Relaxed point defects in RbZnP (P63/mmc)

Each is one defect in a periodic cell, named by the atoms that it adds and removes. Nearby atoms may have rearranged, and its site needn't be the most stable one. Unless it was free, the lattice is the bulk crystal's, which may come from another functional.

One P vacancy (P17Rb18Zn18, charge +3), relaxed in r2SCAN:
53
Lattice="0 0 10.8531 12.2483 0 0 6.1242 10.6074 0" pbc="T T T"
Zn 2.668 0.817 2.712
Zn 9.581 0.818 2.708
Zn 6.115 1.119 2.707
P 4.162 2.423 2.718
P 8.078 2.414 2.703
Zn 4.146 4.744 2.71
Zn 8.104 4.734 2.709
Zn 12.25 5.426 2.71
P 6.129 5.9 2.71
P 10.104 5.916 2.71
P 14.395 5.925 2.71
Zn 6.128 8.193 2.708
Zn 10.252 8.254 2.709
Zn 14.249 8.264 2.707
P 8.155 9.321 2.712
P 16.349 9.327 2.713
P 12.248 9.419 2.709
Rb 6.128 3.543 5.517
Rb 2.07 3.555 5.496
Rb 10.181 3.553 5.497
Rb 4.093 7.072 5.515
Rb 8.165 7.068 5.514
Rb 6.129 10.575 5.499
Rb 12.252 7.135 5.589
Rb 10.263 10.576 5.589
Rb 14.239 10.577 5.59
P 2.042 1.186 8.138
P 6.13 1.192 8.138
P 10.219 1.188 8.14
Zn 4.085 2.367 8.137
Zn 8.175 2.368 8.139
Zn 12.255 2.366 8.139
P 4.085 4.718 8.135
P 8.172 4.718 8.14
P 12.253 4.716 8.137
Zn 6.128 5.899 8.139
Zn 10.208 5.896 8.139
Zn 14.298 5.898 8.138
P 6.129 8.257 8.139
P 10.205 8.252 8.138
P 14.303 8.254 8.138
Zn 8.164 9.435 8.137
Zn 12.254 9.436 8.139
Zn 16.344 9.438 8.139
Rb 12.249 7.134 10.687
Rb 10.263 10.574 10.686
Rb 14.235 10.576 10.685
Rb 6.125 3.543 10.759
Rb 2.071 3.556 10.78
Rb 10.183 3.553 10.778
Rb 4.09 7.072 10.761
Rb 8.163 7.069 10.762
Rb 6.128 10.575 10.779

One P vacancy (P17Rb18Zn18, charge +1), relaxed in r2SCAN:
53
Lattice="0 0 10.8531 12.2483 0 0 6.1242 10.6074 0" pbc="T T T"
Rb 10.201 3.538 0
Zn 2.232 1.09 2.704
Zn 9.998 1.069 2.719
Zn 6.13 1.171 2.708
P 4.111 2.387 2.711
P 8.146 2.393 2.711
Zn 4.086 4.744 2.709
Zn 8.163 4.749 2.709
Zn 12.253 4.792 2.712
P 6.125 5.902 2.712
P 10.208 5.896 2.711
P 14.294 5.9 2.71
Zn 6.135 8.235 2.709
Zn 10.226 8.261 2.709
Zn 14.278 8.262 2.709
P 8.161 9.415 2.712
P 12.252 9.439 2.711
P 16.35 9.405 2.714
Rb 0.004 0.007 5.423
Rb 2.051 3.535 5.42
Rb 6.129 3.543 5.449
Rb 10.204 3.536 5.425
Rb 4.086 7.073 5.453
Rb 8.169 7.071 5.456
Rb 12.251 7.072 5.451
Rb 10.229 10.598 5.471
Rb 14.271 10.594 5.477
P 2.046 1.182 8.136
P 6.128 1.181 8.137
P 10.212 1.184 8.138
Zn 4.086 2.365 8.136
Zn 8.17 2.364 8.141
Zn 12.254 2.36 8.134
P 4.083 4.719 8.131
P 8.173 4.717 8.144
P 12.251 4.711 8.137
Zn 6.128 5.896 8.138
Zn 10.213 5.896 8.141
Zn 14.289 5.895 8.138
P 6.128 8.253 8.137
P 10.208 8.252 8.136
P 14.297 8.252 8.138
Zn 8.166 9.434 8.138
Zn 12.252 9.428 8.137
Zn 16.339 9.436 8.138
Rb 6.123 3.543 10.827
Rb 4.082 7.068 10.82
Rb 8.167 7.071 10.821
Rb 12.249 7.071 10.824
Rb 10.23 10.595 10.802
Rb 14.268 10.595 10.8
Rb 12.249 0.006 10.85
Rb 2.049 3.536 10.852

One P vacancy (P17Rb18Zn18, charge -1), relaxed in r2SCAN:
53
Lattice="0 0 10.8531 12.2483 0 0 6.1242 10.6074 0" pbc="T T T"
Rb 6.175 3.535 0.001
Rb 14.236 3.475 0.042
Rb 8.155 7.057 0.001
Rb 12.252 7.072 0.003
Rb 6.177 10.588 0.008
Rb 10.201 10.604 0.029
Zn 10.229 1.222 2.344
P 4.093 2.356 2.57
P 14.302 5.865 2.646
Zn 6.128 1.189 2.724
Zn 4.106 4.696 2.675
Zn 12.26 4.747 2.747
P 6.127 5.894 2.716
Zn 6.114 8.244 2.725
Zn 10.207 8.245 2.692
Zn 14.305 8.242 2.747
P 8.161 9.422 2.7
P 12.251 9.412 2.711
Zn 8.144 4.689 2.752
P 10.2 5.864 2.757
P 16.331 9.426 2.758
P 8.16 2.351 2.851
Zn 2.054 1.211 2.977
Rb 4.075 0.008 5.426
Rb 12.199 0.015 5.399
Rb 6.077 3.54 5.424
Rb 10.247 3.471 5.387
Rb 2.101 3.607 5.448
Rb 4.094 7.045 5.424
Rb 8.162 7.079 5.428
Rb 12.254 7.07 5.426
Rb 14.305 10.604 5.385
P 2.042 1.182 8.147
P 6.128 1.182 8.136
P 10.209 1.181 8.112
Zn 8.17 2.359 8.108
Zn 12.248 2.358 8.132
P 8.166 4.717 8.097
P 12.251 4.714 8.136
Zn 6.126 5.897 8.138
Zn 10.21 5.895 8.128
P 6.126 8.253 8.132
P 10.208 8.253 8.148
P 14.295 8.253 8.127
Zn 8.165 9.435 8.147
Zn 12.251 9.432 8.14
Zn 16.335 9.436 8.116
Zn 4.083 2.359 8.166
P 4.086 4.716 8.19
Zn 14.291 5.896 8.152
Rb 10.16 3.617 10.834
Rb 8.186 0.009 10.851
Rb 4.093 7.09 10.851

One P vacancy (P17Rb18Zn18, charge +2, atomic moments summing to 0.3 μB), relaxed in r2SCAN:
53
Lattice="0 0 10.8531 12.2483 0 0 6.1242 10.6074 0" pbc="T T T"
Zn 9.751 0.93 2.712
Zn 2.456 0.96 2.708
Zn 6.125 1.147 2.707
P 4.147 2.414 2.713
P 8.105 2.42 2.707
Zn 4.118 4.755 2.71
Zn 8.149 4.761 2.709
Zn 12.259 5.068 2.71
P 6.132 5.906 2.711
P 10.171 5.915 2.711
P 14.344 5.917 2.711
Zn 6.137 8.218 2.708
Zn 10.245 8.263 2.708
Zn 14.26 8.261 2.707
P 8.163 9.373 2.711
P 12.253 9.433 2.71
P 16.348 9.364 2.71
Rb 2.053 3.54 5.432
Rb 10.202 3.538 5.437
Rb 6.126 10.606 5.439
Rb 6.129 3.546 5.478
Rb 4.09 7.071 5.477
Rb 8.168 7.07 5.476
Rb 12.25 7.103 5.506
Rb 10.25 10.583 5.524
Rb 14.245 10.579 5.535
P 2.042 1.183 8.136
P 6.128 1.186 8.138
P 10.216 1.184 8.139
Zn 4.082 2.365 8.136
Zn 8.175 2.365 8.14
Zn 12.254 2.363 8.138
P 4.083 4.716 8.133
P 8.172 4.715 8.143
P 12.251 4.712 8.137
Zn 6.128 5.897 8.138
Zn 10.21 5.892 8.139
Zn 14.292 5.892 8.137
P 10.206 8.25 8.137
P 6.128 8.255 8.138
P 14.297 8.25 8.139
Zn 8.163 9.435 8.138
Zn 12.25 9.43 8.139
Zn 16.342 9.435 8.139
Rb 10.248 10.583 10.749
Rb 14.244 10.58 10.742
Rb 0.001 -0.001 10.837
Rb 2.052 3.54 10.842
Rb 6.123 3.547 10.799
Rb 10.202 3.539 10.841
Rb 4.086 7.068 10.8
Rb 8.164 7.072 10.801
Rb 12.248 7.103 10.769

One Zn vacancy (P18Rb18Zn17, charge -2), loosely relaxed in r2SCAN:
53
Lattice="0 0 10.8531 12.2483 0 0 6.1242 10.6074 0" pbc="T T T"
Zn 2.03 1.18 2.716
Zn 6.126 1.18 2.711
Zn 10.216 1.177 2.711
P 4.075 2.352 2.714
P 8.174 2.356 2.711
P 12.246 2.355 2.71
Zn 4.063 4.699 2.712
Zn 8.181 4.704 2.71
Zn 12.25 4.699 2.71
P 6.121 5.883 2.711
P 10.213 5.885 2.709
P 14.285 5.887 2.714
Zn 10.2 8.243 2.708
Zn 14.296 8.245 2.713
Zn 6.126 8.25 2.711
P 8.161 9.431 2.711
P 12.248 9.426 2.711
P 16.338 9.427 2.713
Rb 4.085 0 5.441
Rb 8.171 0.001 5.442
Rb 12.251 7.08 5.441
Rb 6.127 3.527 5.461
Rb 8.175 7.072 5.458
Rb 16.324 7.073 5.46
Rb 12.254 0.128 5.595
Rb 10.347 3.466 5.615
Rb 14.15 3.462 5.622
P 2.075 1.153 8.138
P 6.127 1.184 8.138
P 10.191 1.166 8.14
Zn 4.07 2.301 8.142
Zn 8.185 2.298 8.134
P 4.072 4.72 8.141
P 8.187 4.716 8.138
P 12.248 4.79 8.137
Zn 6.129 5.89 8.141
Zn 10.269 5.949 8.138
Zn 14.234 5.942 8.137
P 6.126 8.252 8.139
P 10.209 8.276 8.139
P 14.302 8.27 8.138
Zn 12.258 9.44 8.14
Zn 8.21 9.471 8.139
Zn 16.293 9.48 8.134
Rb 12.25 0.127 10.683
Rb 10.343 3.467 10.665
Rb 14.146 3.457 10.653
Rb 8.169 0.003 10.837
Rb 6.121 3.526 10.817
Rb 8.174 7.072 10.818
Rb 12.25 7.083 10.839
Rb 16.325 7.071 10.82
Rb 10.211 10.606 10.836

One Zn vacancy (P18Rb18Zn17, charge -1, atomic moments summing to 0.5 μB), relaxed in r2SCAN:
53
Lattice="0 0 10.8531 12.2483 0 0 6.1242 10.6074 0" pbc="T T T"
Rb 4.088 0.002 0.002
Rb 8.158 7.075 0.001
Rb 12.252 7.098 0.023
Zn 2.031 1.178 2.713
Zn 6.125 1.182 2.712
Zn 10.217 1.177 2.713
P 4.074 2.355 2.712
P 8.175 2.356 2.712
P 12.248 2.356 2.712
Zn 4.067 4.702 2.712
Zn 8.179 4.703 2.711
Zn 12.248 4.702 2.712
P 6.122 5.884 2.712
P 10.211 5.886 2.709
P 14.285 5.887 2.714
Zn 10.2 8.246 2.711
Zn 14.298 8.247 2.714
Zn 6.124 8.253 2.712
P 8.159 9.432 2.711
P 12.249 9.429 2.712
P 16.339 9.431 2.713
Rb 4.086 0.002 5.424
Rb 8.17 0.004 5.426
Rb 6.128 3.522 5.442
Rb 4.09 7.079 5.428
Rb 8.158 7.074 5.425
Rb 12.25 7.098 5.401
Rb 12.253 0.12 5.563
Rb 10.315 3.475 5.559
Rb 14.189 3.474 5.555
P 2.1 1.147 8.141
P 6.128 1.172 8.138
P 10.188 1.163 8.137
Zn 4.082 2.297 8.139
Zn 8.186 2.279 8.137
P 4.098 4.703 8.14
P 8.154 4.697 8.137
P 12.251 4.909 8.138
Zn 6.128 5.901 8.139
Zn 10.168 5.91 8.138
Zn 14.325 5.914 8.137
P 6.121 8.256 8.138
P 10.219 8.258 8.139
P 14.283 8.258 8.138
Zn 8.186 9.437 8.139
Zn 12.252 9.433 8.139
Zn 16.297 9.459 8.138
Rb 12.248 0.119 10.715
Rb 10.31 3.475 10.719
Rb 14.183 3.473 10.72
Rb 6.126 3.522 10.835
Rb 4.089 7.078 10.849
Rb 8.172 0.004 10.852

One interstitial P atom (P19Rb18Zn18, charge +1), loosely relaxed in r2SCAN:
55
Lattice="0 0 10.8531 12.2483 0 0 6.1242 10.6074 0" pbc="T T T"
Rb 2.033 3.508 0.007
P 11.701 2.529 1.967
Zn 9.969 1.016 2.552
Zn 12.189 4.842 2.61
P 14.265 5.914 2.65
P 8.173 9.27 2.629
Zn 6.119 1.095 2.718
P 8.09 2.391 2.678
Zn 4.018 4.735 2.706
Zn 8.117 4.748 2.732
P 6.066 5.865 2.723
Zn 6.093 8.197 2.708
Zn 10.224 8.191 2.728
Zn 14.26 8.235 2.683
P 12.227 9.395 2.712
P 4.101 2.367 2.753
P 10.14 5.891 2.779
P 16.312 9.373 2.753
Zn 2.314 0.859 2.86
P 13.042 2.442 3.525
Rb 10.289 3.497 5.39
Rb 12.265 7.025 5.43
Rb 8.146 7.09 5.44
Rb 14.271 10.588 5.447
Rb 6.118 3.541 5.455
Rb 16.32 7.078 5.464
Rb 6.112 10.505 5.5
Rb 10.22 10.581 5.525
Rb 2.37 3.771 5.749
P 8.161 4.724 7.988
P 6.132 1.18 8.136
P 10.212 1.187 8.105
Zn 8.164 2.361 8.067
Zn 12.263 2.366 8.148
Zn 6.141 5.91 8.149
Zn 10.215 5.902 8.066
P 10.21 8.249 8.128
P 6.132 8.255 8.136
P 14.295 8.263 8.132
Zn 8.176 9.437 8.142
Zn 12.249 9.425 8.132
Zn 16.337 9.439 8.132
P 2.064 1.189 8.174
Zn 4.112 2.372 8.226
P 12.262 4.727 8.158
Zn 14.304 5.925 8.245
P 4.119 4.744 8.334
Rb 9.918 3.696 10.608
Rb 6.123 3.538 10.845
Rb 8.156 7.038 10.805
Rb 12.208 7.06 10.82
Rb 16.335 7.112 10.846
Rb 6.144 10.513 10.78
Rb 10.226 10.565 10.816
Rb 14.26 10.583 10.762

One interstitial P atom (P19Rb18Zn18, charge -1), loosely relaxed in r2SCAN:
55
Lattice="0 0 10.8531 12.2483 0 0 6.1242 10.6074 0" pbc="T T T"
Rb 6.053 3.496 0.001
Rb 10.272 3.497 0.004
Rb 4.088 7.067 0.045
Rb 8.164 7.147 0.005
Rb 12.245 7.067 0.042
Rb 14.291 10.604 0.046
Rb 14.285 3.787 0.169
Rb 10.414 10.48 0.17
Rb 18.166 10.486 0.174
Zn 2.041 1.177 2.763
Zn 6.135 1.179 2.769
Zn 10.193 1.179 2.768
P 4.091 2.355 2.769
P 8.164 2.358 2.766
P 12.238 2.354 2.774
Zn 4.1 4.709 2.769
Zn 8.163 4.707 2.762
Zn 12.228 4.707 2.767
P 6.128 5.886 2.765
P 10.2 5.885 2.764
P 14.288 5.912 2.771
Zn 6.131 8.229 2.758
Zn 10.196 8.229 2.756
Zn 14.287 8.241 2.764
P 8.164 9.422 2.768
P 12.267 9.407 2.764
P 16.309 9.407 2.768
Rb 14.295 3.788 5.372
Rb 10.416 10.486 5.371
Rb 18.162 10.481 5.365
Rb 6.062 3.5 5.532
Rb 10.272 3.5 5.534
Rb 4.086 7.065 5.488
Rb 8.167 7.145 5.531
Rb 12.24 7.062 5.488
Rb 14.291 10.603 5.488
P 2.042 1.176 7.092
P 6.12 1.171 8.191
P 10.217 1.17 8.197
Zn 3.98 2.299 8.199
Zn 12.353 2.3 8.199
Zn 8.169 2.353 8.196
P 4.064 4.716 8.19
P 8.168 4.722 8.195
P 12.274 4.716 8.195
Zn 6.112 5.904 8.191
Zn 10.224 5.903 8.192
Zn 14.293 5.904 8.191
P 6.117 8.268 8.198
P 10.22 8.268 8.196
P 14.291 8.253 8.193
Zn 12.254 9.434 8.193
Zn 16.33 9.432 8.196
Zn 8.168 9.548 8.188
P 2.044 1.179 9.302

One interstitial P atom (P19Rb18Zn18, charge -3), loosely relaxed in r2SCAN:
55
Lattice="0 0 10.8531 12.2483 0 0 6.1242 10.6074 0" pbc="T T T"
Rb 6.126 3.53 0.021
Rb 14.109 3.332 0.138
Rb 12.259 7.087 0.089
Rb 8.068 7.338 0.138
Rb 16.42 7.321 0.133
Rb 9.957 10.561 0.134
Rb 10.392 3.319 0.153
Rb 14.581 10.55 0.155
P 18.3 10.589 1.667
Zn 6.12 1.198 2.595
P 4.033 2.327 2.642
Zn 4.1 4.696 2.591
Zn 8.143 4.703 2.593
P 6.118 5.929 2.624
P 10.199 5.892 2.553
P 14.296 5.894 2.555
P 12.249 9.431 2.576
P 8.195 2.336 2.652
Zn 1.807 1.044 2.771
Zn 10.381 1.071 2.833
Zn 6.111 8.48 2.82
Zn 12.246 4.773 2.863
Zn 10.24 8.226 2.855
Zn 14.262 8.23 2.875
P 12.235 2.588 3.425
P 8.346 9.307 3.452
P 16.14 9.316 3.524
Rb 0.013 0.022 5.418
Rb 4.283 0.122 5.374
Rb 7.949 0.137 5.401
Rb 6.126 3.54 5.355
Rb 2.241 3.656 5.379
Rb 10.005 3.657 5.393
Rb 4.105 6.814 5.389
Rb 8.154 6.827 5.379
Rb 12.25 7.073 5.419
P 2.131 1.23 7.79
P 10.147 1.224 7.826
Zn 12.255 2.453 7.819
P 6.134 8.168 7.82
Zn 8.256 9.385 7.805
Zn 16.262 9.39 7.812
Zn 4.11 2.375 8.175
Zn 8.16 2.372 8.18
P 12.253 4.746 8.201
Zn 6.13 5.875 8.179
Zn 10.201 5.893 8.246
Zn 14.306 5.895 8.241
P 10.242 8.24 8.179
P 14.275 8.24 8.174
Zn 12.262 9.446 8.238
P 6.135 1.185 8.284
P 4.089 4.718 8.303
P 8.17 4.715 8.318
Rb 6.167 10.604 9.685

One interstitial P atom (P19Rb18Zn18, charge +2, atomic moments summing to 0.5 μB), loosely relaxed in r2SCAN:
55
Lattice="0 0 10.8531 12.2483 0 0 6.1242 10.6074 0" pbc="T T T"
P 6.115 10.586 2.648
Zn 6.122 1.168 2.696
Zn 2.201 1.253 2.712
Zn 10.046 1.267 2.718
P 4.143 2.39 2.712
P 8.1 2.393 2.704
P 12.242 2.367 2.698
Zn 4.072 4.71 2.706
Zn 8.174 4.712 2.707
Zn 12.245 4.837 2.711
P 6.123 5.804 2.707
P 10.188 5.88 2.71
P 14.309 5.879 2.706
Zn 6.124 8.048 2.724
Zn 10.304 8.183 2.709
Zn 14.189 8.186 2.711
P 8.165 9.391 2.723
P 16.329 9.403 2.743
P 12.247 9.453 2.693
Rb 4.108 0.001 5.469
Rb 8.141 0.005 5.47
Rb 6.127 3.538 5.471
Rb 10.201 3.557 5.46
Rb 14.297 3.556 5.461
Rb 4.074 7.048 5.472
Rb 8.178 7.05 5.47
Rb 12.25 7.075 5.492
Rb 0.006 0.002 5.723
P 2.068 1.205 8.109
P 6.129 1.178 8.138
P 10.191 1.204 8.104
Zn 4.103 2.373 8.128
Zn 8.156 2.372 8.127
Zn 12.253 2.407 8.109
P 4.086 4.722 8.139
P 8.169 4.721 8.14
P 12.252 4.737 8.132
Zn 6.128 5.892 8.135
Zn 10.203 5.899 8.135
Zn 14.301 5.9 8.136
P 6.129 8.238 8.115
P 10.217 8.252 8.134
P 14.288 8.253 8.134
Zn 8.2 9.429 8.112
Zn 12.253 9.437 8.135
Zn 16.306 9.428 8.111
Rb 12.249 0.013 10.461
Rb 4.091 0.004 10.796
Rb 8.161 0.006 10.797
Rb 6.123 3.537 10.797
Rb 10.203 3.548 10.802
Rb 14.294 3.546 10.803
Rb 4.08 7.065 10.801
Rb 8.17 7.064 10.802
Rb 12.247 7.071 10.777

One interstitial Zn atom (P18Rb18Zn19, charge +2), loosely relaxed in r2SCAN:
55
Lattice="0 0 10.8531 12.2483 0 0 6.1242 10.6074 0" pbc="T T T"
Zn 0 0.002 2.638
Zn 2.188 1.247 2.735
Zn 6.124 1.172 2.706
Zn 10.059 1.242 2.731
P 12.248 2.344 2.731
P 4.137 2.385 2.711
P 8.113 2.383 2.708
Zn 4.082 4.715 2.705
Zn 8.166 4.713 2.702
Zn 12.248 4.808 2.684
P 6.124 5.839 2.708
P 10.191 5.878 2.688
P 14.305 5.877 2.693
Zn 6.124 8.095 2.737
Zn 10.303 8.189 2.69
Zn 14.188 8.187 2.69
P 8.169 9.424 2.728
P 12.247 9.449 2.699
P 16.322 9.42 2.729
Rb 4.115 0.004 5.461
Rb 8.135 0.003 5.458
Rb 6.126 3.54 5.461
Rb 2.06 3.56 5.457
Rb 10.193 3.56 5.456
Rb 4.07 7.047 5.457
Rb 8.181 7.046 5.456
Rb 12.249 7.068 5.479
Rb 0.005 0 5.72
P 2.062 1.199 8.113
P 6.127 1.18 8.139
P 10.194 1.198 8.108
Zn 4.101 2.371 8.129
Zn 8.155 2.369 8.127
Zn 12.253 2.408 8.11
P 4.089 4.72 8.138
P 8.166 4.718 8.138
P 12.251 4.736 8.13
Zn 6.128 5.893 8.131
Zn 10.2 5.895 8.134
Zn 14.303 5.896 8.133
P 6.128 8.243 8.11
P 10.22 8.249 8.128
P 14.283 8.249 8.128
Zn 8.205 9.424 8.112
Zn 12.252 9.44 8.132
Zn 16.298 9.423 8.109
Rb 12.245 0 10.474
Rb 4.091 0.008 10.807
Rb 8.158 0.007 10.808
Rb 2.052 3.538 10.808
Rb 6.125 3.54 10.805
Rb 10.198 3.536 10.808
Rb 4.084 7.066 10.808
Rb 8.165 7.065 10.807
Rb 12.248 7.07 10.767

P in place of one Rb atom (P19Rb17Zn18, charge +2), loosely relaxed in r2SCAN:
54
Lattice="0 0 10.8531 12.2483 0 0 6.1242 10.6074 0" pbc="T T T"
Rb 6.095 3.56 0.029
Rb 13.855 10.591 -0.001
P 11.255 0.14 0.133
Rb 1.98 3.403 0.051
Rb 10.226 3.746 0.072
P 16.424 9.603 1.845
Zn 10.282 1.412 2.471
Zn 6.222 8.348 2.497
Zn 14.238 8.299 2.477
Zn 2.042 1.218 2.727
Zn 6.107 1.228 2.717
P 4.087 2.405 2.71
P 8.159 2.397 2.733
Zn 4.1 4.754 2.681
Zn 8.176 4.796 2.707
P 10.222 5.946 2.709
P 6.11 5.971 2.691
P 14.34 5.974 2.67
Zn 10.21 8.286 2.746
Zn 12.277 4.815 2.759
P 8.194 9.488 2.823
P 12.25 9.473 2.77
P 12.297 2.458 2.887
Rb 4.102 0 5.425
Rb 6.149 3.532 5.415
Rb 10.206 3.57 5.418
Rb 4.082 7.023 5.418
Rb 8.201 7.061 5.399
Rb 12.271 7.064 5.428
Rb 14.329 10.603 5.411
Rb 18.359 10.603 5.412
Rb 2.066 3.551 5.45
P 6.178 8.16 7.95
P 2.068 1.118 8.02
P 6.132 1.129 8.082
Zn 4.084 2.321 8.105
P 4.106 4.659 8.132
Zn 6.152 5.796 8.078
Zn 14.298 5.798 8.146
P 10.212 8.201 8.137
P 14.281 8.198 8.113
Zn 8.163 9.387 8.113
Zn 12.231 9.372 8.122
P 8.227 4.64 8.164
P 12.24 4.627 8.169
Zn 10.234 5.854 8.17
Zn 16.392 9.173 8.327
Zn 8.103 2.313 8.381
Zn 12.345 2.256 8.381
P 10.351 0.95 9.108
Rb 4.131 6.9 10.766
Rb 12.22 7.048 10.82
Rb 8.099 7.211 10.805
Rb 9.986 10.605 10.85

P in place of one Rb atom (P19Rb17Zn18, charge -2), relaxed in r2SCAN:
54
Lattice="0 0 10.8531 12.2483 0 0 6.1242 10.6074 0" pbc="T T T"
Rb 1.895 3.284 -0.001
Rb 6.139 3.519 0
Rb 8.089 7.198 0.001
Rb 16.459 7.3 0.009
Rb 10.04 10.59 0.007
Rb 10.2 3.64 0.096
Rb 12.276 7.047 0.056
Rb 14.205 10.53 0.114
Zn 2.001 1.151 2.747
Zn 6.112 1.171 2.732
Zn 10.242 1.15 2.695
P 4.065 2.34 2.721
Zn 4.071 4.7 2.697
Zn 8.147 4.702 2.729
P 6.113 5.892 2.706
P 10.206 5.89 2.735
P 14.292 5.883 2.729
Zn 10.196 8.237 2.747
Zn 6.116 8.273 2.738
P 8.161 2.345 2.773
Zn 12.259 4.696 2.753
Zn 14.305 8.233 2.765
P 8.172 9.411 2.789
P 12.238 9.405 2.757
P 12.249 2.364 2.856
P 16.32 9.411 2.865
Rb 6.105 3.534 5.446
Rb 10.234 3.621 5.42
Rb 8.21 7.024 5.437
Rb 6.196 10.543 5.407
Rb 14.228 10.541 5.422
Rb 10.274 10.562 5.44
Rb 14.25 3.534 5.504
Rb 12.284 7.042 5.496
Rb 16.324 7.098 5.51
P 10.186 1.203 7.577
P 2.145 1.135 7.914
P 6.214 8.179 7.981
Zn 4.113 2.341 8.145
Zn 8.177 2.348 8.058
Zn 6.157 5.868 8.136
Zn 8.196 9.411 8.117
P 6.149 1.156 8.224
P 4.103 4.703 8.223
P 8.201 4.7 8.184
P 12.281 4.652 8.236
Zn 10.265 5.859 8.197
Zn 14.304 5.893 8.245
P 10.26 8.219 8.189
P 14.362 8.26 8.219
Zn 12.308 9.399 8.213
Zn 12.295 2.191 8.277
Zn 16.5 9.472 8.316
P 10.873 0.789 9.707

P in place of one Rb atom (P19Rb17Zn18, charge -4), relaxed in r2SCAN:
54
Lattice="0 0 10.8531 12.2483 0 0 6.1242 10.6074 0" pbc="T T T"
Rb 8.2 0.08 0.001
Rb 14.08 3.213 0.01
Rb 10.158 3.461 0.009
Rb 8.008 7.324 -0.001
Rb 16.504 7.398 0.017
Rb 12.253 7.074 0.057
Zn 10.937 0.748 1.898
Zn 6.139 1.222 2.644
P 8.177 2.339 2.602
Zn 8.119 4.653 2.636
P 4.067 2.339 2.717
Zn 4.051 4.698 2.696
Zn 12.257 4.691 2.729
P 6.11 5.866 2.705
P 10.197 5.883 2.664
Zn 10.215 8.235 2.745
Zn 14.321 8.234 2.73
P 12.25 9.42 2.67
Zn 2.021 1.157 2.816
P 14.28 5.886 2.752
Zn 6.136 8.22 2.814
P 8.196 9.393 2.934
P 12.302 2.384 2.964
P 16.356 9.327 2.963
Rb 10.184 3.603 5.32
Rb 14.25 10.599 5.29
Rb 12.178 0.023 5.407
Rb 6.102 3.535 5.411
Rb 8.205 6.984 5.437
Rb 10.28 10.593 5.429
Rb 12.275 7.057 5.503
Rb 14.162 3.571 5.583
Rb 16.249 7.129 5.573
P 10.044 1.277 7.513
P 2.066 1.15 7.886
P 6.159 8.232 7.909
Zn 4.035 2.357 8.112
Zn 8.125 2.388 8.051
Zn 6.095 5.922 8.124
Zn 8.163 9.426 8.061
P 6.083 1.196 8.152
P 4.04 4.732 8.221
P 8.132 4.746 8.206
Zn 10.235 5.871 8.24
P 10.235 8.242 8.163
Zn 12.295 9.432 8.219
P 12.231 4.651 8.311
Zn 14.225 5.946 8.305
P 14.357 8.317 8.297
Zn 12.083 1.922 8.545
Zn 16.618 9.777 8.549
P 11.615 0.352 10.513
Rb 6.063 3.546 10.813
Rb 9.901 10.602 10.85

P in place of one Rb atom (P19Rb17Zn18, charge +1, atomic moments summing to 0.5 μB), relaxed in r2SCAN:
54
Lattice="0 0 10.8531 12.2483 0 0 6.1242 10.6074 0" pbc="T T T"
Rb 6.098 3.563 0.019
Rb 13.874 10.589 0.004
Rb 1.962 3.392 0.055
Rb 10.238 3.708 0.071
P 11.209 0.266 0.18
P 16.422 9.568 1.915
Zn 10.299 1.368 2.446
Zn 6.208 8.34 2.512
Zn 14.264 8.299 2.492
Zn 2.036 1.215 2.744
Zn 6.113 1.224 2.711
P 4.088 2.401 2.71
P 8.173 2.385 2.73
Zn 4.103 4.75 2.678
Zn 8.17 4.764 2.7
P 10.214 5.94 2.706
P 6.12 5.969 2.7
P 14.342 5.971 2.682
Zn 10.211 8.279 2.741
Zn 12.276 4.806 2.768
P 8.194 9.483 2.815
P 12.255 9.467 2.759
P 12.302 2.463 2.942
Rb 8.217 -0.001 5.401
Rb 6.146 3.529 5.421
Rb 10.198 3.555 5.419
Rb 4.084 7.023 5.419
Rb 8.2 7.052 5.398
Rb 12.268 7.063 5.427
Rb 10.231 10.603 5.427
Rb 18.345 10.597 5.404
Rb 2.079 3.553 5.464
P 6.168 8.161 7.944
P 2.062 1.12 8.022
P 6.139 1.133 8.092
Zn 4.086 2.319 8.112
P 8.219 4.631 8.142
P 4.098 4.657 8.143
Zn 6.151 5.805 8.078
P 10.212 8.198 8.139
P 14.287 8.202 8.101
Zn 8.157 9.39 8.107
Zn 12.235 9.379 8.123
P 12.242 4.622 8.163
Zn 14.293 5.819 8.154
Zn 10.231 5.85 8.168
Zn 16.392 9.244 8.293
Zn 8.142 2.299 8.367
Zn 12.32 2.251 8.361
P 10.309 0.961 9.028
Rb 4.151 6.952 10.752
Rb 12.231 7.042 10.823
Rb 8.096 7.207 10.798
Rb 9.987 10.602 10.846

P in place of one Rb atom (P19Rb17Zn18, charge -1, atomic moments summing to 0.5 μB), loosely relaxed in r2SCAN:
54
Lattice="0 0 10.8531 12.2483 0 0 6.1242 10.6074 0" pbc="T T T"
Rb 1.914 3.312 0.033
Rb 6.1 3.539 0.031
Rb 8.087 7.202 0.015
Rb 4.202 7.271 0.036
Rb 10.047 10.589 0.021
Rb 10.214 3.56 0.09
Rb 12.271 7.052 0.063
Rb 14.27 10.559 0.102
Zn 10.241 1.148 2.741
Zn 6.111 1.167 2.723
P 4.066 2.34 2.724
P 8.162 2.344 2.75
Zn 4.07 4.703 2.696
Zn 8.15 4.705 2.714
Zn 12.257 4.694 2.749
P 6.115 5.892 2.708
P 10.208 5.884 2.712
P 14.29 5.883 2.718
Zn 10.198 8.236 2.742
P 12.243 9.407 2.741
Zn 2.003 1.147 2.754
Zn 14.304 8.234 2.757
Zn 6.12 8.274 2.753
P 8.172 9.412 2.809
P 12.247 2.359 2.867
P 16.322 9.414 2.872
Rb 6.091 3.541 5.413
Rb 10.219 3.613 5.412
Rb 8.207 7.021 5.423
Rb 6.175 10.565 5.424
Rb 10.261 10.574 5.429
Rb 14.232 10.552 5.419
Rb 14.282 3.548 5.471
Rb 12.282 7.043 5.474
Rb 16.32 7.062 5.474
P 10.203 1.195 7.721
P 2.128 1.148 7.961
P 6.202 8.186 7.978
Zn 8.11 2.386 8.115
Zn 6.14 5.87 8.136
Zn 8.189 9.415 8.111
P 6.142 1.152 8.195
Zn 12.333 2.313 8.23
Zn 4.105 2.36 8.152
P 4.102 4.704 8.214
P 8.193 4.704 8.187
P 12.276 4.692 8.239
Zn 10.251 5.872 8.197
Zn 14.317 5.89 8.239
P 10.241 8.222 8.176
P 14.326 8.25 8.219
Zn 12.281 9.395 8.202
Zn 16.435 9.375 8.253
P 11.091 0.665 9.672
